Relaxed structures: P63/mmc Co(10-11) on Pnma YAlO3(110)

4 cells of Co(10-11) on 1 of YAlO3(110), with [1-210] along [001]; the film is strained by +4.8% and +0.0% in the plane and −2.6% along its normal. The learned potential PET-MAD placed the film on the substrate, for up to three pairs of terminations. DFT then relaxed up to 6 Å on each side of the interface, with the rest of the substrate held and the rest of the film rigid, and the same atoms of each slab alone.

The interface (Al18Co56O54Y18), relaxed in r2SCAN+rVV10:
146
Lattice="5.168 0 0 0 9.0734 0 0 0 46.08" pbc="T T F"
O 2.146 6.541 6.931
Y 0.045 6.351 7.141
O 4.309 8.33 7.148
O 4.183 4.306 7.169
Al 2.788 7.779 8.025
Al 0.048 3.441 8.246
O 1.379 2.341 8.489
Y 0.005 0.426 8.814
O 0.608 4.949 9.018
O 2.961 0.229 9.133
Y 2.775 4.698 9.052
O 3.736 6.667 9.127
O 1.109 7.567 9.092
O 4.057 2.684 9.376
Al 2.515 1.803 10.054
Al 0.07 6.343 10.179
O 1.034 0.924 10.828
O 2.125 3.394 10.997
Y 2.522 8.016 11.003
O 4.142 5.136 11.194
O 1.532 6.013 11.272
O 4.735 7.771 11.313
Y 5.091 3.11 11.462
O 3.626 1.167 11.568
Al 2.582 4.793 12.227
Al 5.161 0.245 12.278
O 1.518 8.413 12.983
Y 0.061 6.433 13.133
O 0.429 1.8 13.267
O 3.65 3.608 13.355
O 1.066 4.398 13.36
O 3.013 6.207 13.447
Y 2.645 1.573 13.581
O 4.102 8.667 13.731
Al 0 3.227 14.433
Al 2.584 7.763 14.433
O 1.066 6.86 15.135
Y 2.523 4.88 15.286
O 2.155 0.247 15.419
O 4.102 2.055 15.507
O 1.518 2.846 15.512
O 4.739 4.654 15.6
Y 5.107 0.02 15.734
O 3.65 7.114 15.884
Al 2.584 1.674 16.586
Al 0 6.211 16.586
O 1.518 5.307 17.288
Y 0.061 3.328 17.438
O 0.429 7.768 17.572
O 3.65 0.502 17.66
O 1.066 1.293 17.665
O 3.013 3.101 17.752
Y 2.645 7.541 17.886
O 4.102 5.562 18.036
Al 0 0.121 18.738
Al 2.584 4.658 18.738
O 1.066 3.755 19.44
Y 2.523 1.775 19.591
O 2.155 6.215 19.724
O 4.102 8.023 19.812
O 1.518 8.814 19.817
O 4.739 1.548 19.905
Y 5.107 5.989 20.039
O 3.65 4.009 20.189
Al 0.011 3.11 20.898
Al 2.579 7.646 20.899
O 1.532 2.202 21.6
Y 0.056 0.26 21.747
O 0.443 4.683 21.858
O 3.641 6.461 21.95
O 1.037 7.3 21.993
O 2.998 0.012 22.063
Y 2.656 4.423 22.156
O 4.136 2.459 22.347
Al 5.141 6.077 23.024
Al 2.627 1.561 23.09
O 1.072 0.689 23.825
Y 2.471 7.822 23.918
O 2.186 3.104 24.005
O 4.096 4.831 24.089
O 1.544 5.762 24.079
O 4.621 7.455 24.242
Y 5.115 2.791 24.422
O 3.751 0.891 24.482
Al 2.466 4.541 25.075
Al 5.116 8.985 25.149
O 1.356 8.049 25.834
O 0.929 4.076 25.979
Y 0.054 6.077 25.991
O 3.21 5.282 26.508
Co 1.945 8.374 27.642
Co 0.682 3.671 27.825
Co 3.405 3.763 27.787
Co 4.362 8.342 27.872
Co 4.565 1.637 28.014
Co 2.065 1.711 28.19
Co 3.212 6.281 28.302
Co 0.644 6.399 28.629
Co 0.71 0.207 29.556
Co 1.97 4.704 29.62
Co 4.558 4.71 29.642
Co 3.282 0.293 29.663
Co 0.677 2.648 30.001
Co 3.271 2.7 29.997
Co 2.038 7.36 30.117
Co 4.489 7.335 30.167
Co 0.698 5.772 31.449
Co 1.966 1.219 31.473
Co 4.567 1.211 31.477
Co 3.257 5.73 31.481
Co 1.979 3.655 31.861
Co 4.574 3.669 31.864
Co 0.685 8.235 31.91
Co 3.263 8.236 31.955
Co 0.687 2.224 33.368
Co 3.271 2.224 33.368
Co 1.979 6.76 33.368
Co 4.563 6.76 33.368
Co 1.979 0.123 33.674
Co 4.563 0.123 33.674
Co 0.687 4.659 33.674
Co 3.271 4.659 33.674
Co 1.979 3.229 35.203
Co 4.563 3.229 35.203
Co 0.687 7.766 35.203
Co 3.271 7.766 35.203
Co 0.687 1.128 35.508
Co 3.271 1.128 35.508
Co 1.979 5.665 35.508
Co 4.563 5.665 35.508
Co 0.687 4.234 37.038
Co 3.271 4.234 37.038
Co 1.979 8.771 37.038
Co 4.563 8.771 37.038
Co 1.979 2.134 37.343
Co 4.563 2.134 37.343
Co 0.687 6.67 37.343
Co 3.271 6.67 37.343
Co 0.687 0.703 38.873
Co 3.271 0.703 38.873
Co 1.979 5.24 38.873
Co 4.563 5.24 38.873
Co 0.687 3.139 39.178
Co 3.271 3.139 39.178
Co 1.979 7.676 39.178
Co 4.563 7.676 39.178

The strained slab of P63/mmc Co(10-11) alone (Co56), relaxed in r2SCAN+rVV10:
56
Lattice="5.168 0 0 0 9.0734 0 0 0 25.6" pbc="T T F"
Co 0.689 3.865 7.157
Co 3.273 3.865 7.157
Co 1.981 8.402 7.157
Co 4.565 8.402 7.157
Co 1.981 1.718 7.499
Co 4.565 1.718 7.499
Co 0.689 6.255 7.499
Co 3.273 6.255 7.499
Co 0.689 0.306 8.938
Co 3.273 0.306 8.938
Co 1.981 4.843 8.938
Co 4.565 4.843 8.938
Co 0.689 2.752 9.308
Co 3.273 2.752 9.308
Co 1.981 7.289 9.308
Co 4.565 7.289 9.308
Co 1.981 1.29 10.778
Co 4.565 1.29 10.778
Co 0.689 5.827 10.778
Co 3.273 5.827 10.778
Co 1.981 3.724 11.15
Co 4.565 3.724 11.15
Co 0.689 8.261 11.15
Co 3.273 8.261 11.15
Co 0.689 2.298 12.647
Co 3.273 2.298 12.647
Co 1.981 6.835 12.647
Co 4.565 6.835 12.647
Co 1.981 0.197 12.953
Co 4.565 0.197 12.953
Co 0.689 4.734 12.953
Co 3.273 4.734 12.953
Co 1.981 3.303 14.482
Co 4.565 3.303 14.482
Co 0.689 7.84 14.482
Co 3.273 7.84 14.482
Co 0.689 1.203 14.788
Co 3.273 1.203 14.788
Co 1.981 5.739 14.788
Co 4.565 5.739 14.788
Co 0.689 4.309 16.317
Co 3.273 4.309 16.317
Co 1.981 8.845 16.317
Co 4.565 8.845 16.317
Co 1.981 2.208 16.623
Co 4.565 2.208 16.623
Co 0.689 6.745 16.623
Co 3.273 6.745 16.623
Co 0.689 0.778 18.152
Co 3.273 0.778 18.152
Co 1.981 5.314 18.152
Co 4.565 5.314 18.152
Co 0.689 3.213 18.458
Co 3.273 3.213 18.458
Co 1.981 7.75 18.458
Co 4.565 7.75 18.458

The interface (Al18Co56O54Y18), relaxed in r2SCAN+rVV10:
146
Lattice="5.168 0 0 0 9.0734 0 0 0 46.08" pbc="T T F"
O 2.383 8.734 6.788
Y 2.731 1.771 7.002
O 4.943 1.735 7.177
O 3.487 3.882 7.41
Al 5.025 3.294 8.193
Al 2.568 7.864 8.238
O 1.556 2.393 8.803
Y 0.11 0.488 9.009
O 0.455 4.808 9.001
O 3.579 6.697 9.084
O 1.068 7.543 9.139
O 3.066 0.243 9.258
Y 2.64 4.615 9.291
O 4.135 2.613 9.641
Al 5.162 6.291 10.063
Al 2.603 1.785 10.309
O 1.098 0.877 10.96
Y 2.532 7.928 11.132
O 2.157 3.34 11.23
O 4.089 5.165 11.252
O 1.492 5.938 11.285
O 4.741 7.755 11.357
Y 5.124 3.164 11.56
O 3.651 1.126 11.717
Al 2.584 4.784 12.341
Al 5.166 0.235 12.376
O 1.518 8.413 13.076
Y 0.061 6.433 13.227
O 0.429 1.8 13.36
O 3.65 3.608 13.448
O 1.066 4.398 13.453
O 3.013 6.207 13.541
Y 2.645 1.573 13.675
O 4.102 8.667 13.825
Al 0 3.227 14.527
Al 2.584 7.763 14.527
O 1.066 6.86 15.229
Y 2.523 4.88 15.379
O 2.155 0.247 15.513
O 4.102 2.055 15.601
O 1.518 2.846 15.606
O 4.739 4.654 15.693
Y 5.107 0.02 15.827
O 3.65 7.114 15.977
Al 2.584 1.674 16.68
Al 0 6.211 16.68
O 1.518 5.307 17.381
Y 0.061 3.328 17.532
O 0.429 7.768 17.665
O 3.65 0.502 17.753
O 1.066 1.293 17.758
O 3.013 3.101 17.846
Y 2.645 7.541 17.98
O 4.102 5.562 18.13
Al 0 0.121 18.832
Al 2.584 4.658 18.832
O 1.066 3.755 19.534
Y 2.523 1.775 19.684
O 2.155 6.215 19.818
O 4.102 8.023 19.906
O 1.518 8.814 19.911
O 4.739 1.548 19.998
Y 5.107 5.989 20.132
O 3.65 4.009 20.282
Al 0.013 3.119 20.986
Al 2.602 7.639 20.983
O 1.53 2.229 21.696
Y 0.083 0.188 21.837
O 0.462 4.669 21.997
O 3.702 6.498 22.048
O 3.042 0.016 22.093
O 1.12 7.256 22.097
Y 2.678 4.491 22.28
O 4.1 2.498 22.43
Al 2.635 1.548 23.051
Al 0.067 6.105 23.266
O 1.174 0.692 23.791
Y 2.612 7.729 23.979
O 4.109 4.929 24.127
O 1.652 5.671 24.244
O 2.194 3.075 24.274
O 4.789 7.58 24.298
Y 5.122 2.922 24.406
O 3.79 0.878 24.472
Al 2.728 4.606 25.248
Al 0.17 9.059 25.166
O 1.72 8.389 25.918
O 0.387 1.532 26.235
Y 2.582 1.508 26.18
O 3.854 3.532 26.242
Co 0.305 3.698 27.634
Co 1.78 8.036 27.807
Co 2.911 3.777 27.934
Co 4.226 8.262 28.018
Co 1.644 5.666 28.215
Co 0.381 1.16 28.278
Co 4.302 5.832 28.266
Co 3.035 1.081 28.717
Co 1.659 2.736 29.633
Co 4.325 2.721 29.695
Co 0.435 7.201 29.683
Co 2.974 7.182 29.742
Co 0.411 4.757 30.066
Co 3.029 4.774 30.113
Co 1.629 0.107 30.156
Co 4.362 0.127 30.273
Co 2.983 1.704 31.517
Co 0.439 1.722 31.561
Co 1.711 6.219 31.572
Co 4.321 6.228 31.562
Co 1.722 3.793 31.938
Co 4.31 3.782 31.944
Co 0.44 8.29 32.026
Co 3.005 8.306 31.992
Co 1.724 0.69 33.448
Co 4.308 0.69 33.448
Co 0.432 5.227 33.448
Co 3.016 5.227 33.448
Co 0.432 2.791 33.754
Co 3.016 2.791 33.754
Co 1.724 7.328 33.754
Co 4.308 7.328 33.754
Co 1.724 4.222 35.283
Co 4.308 4.222 35.283
Co 0.432 8.758 35.283
Co 3.016 8.758 35.283
Co 1.724 1.786 35.589
Co 4.308 1.786 35.589
Co 0.432 6.322 35.589
Co 3.016 6.322 35.589
Co 0.432 3.216 37.118
Co 3.016 3.216 37.118
Co 1.724 7.753 37.118
Co 4.308 7.753 37.118
Co 0.432 0.78 37.423
Co 3.016 0.78 37.423
Co 1.724 5.317 37.423
Co 4.308 5.317 37.423
Co 1.724 2.211 38.953
Co 4.308 2.211 38.953
Co 0.432 6.747 38.953
Co 3.016 6.747 38.953
Co 0.432 4.312 39.258
Co 3.016 4.312 39.258
Co 1.724 8.848 39.258
Co 4.308 8.848 39.258
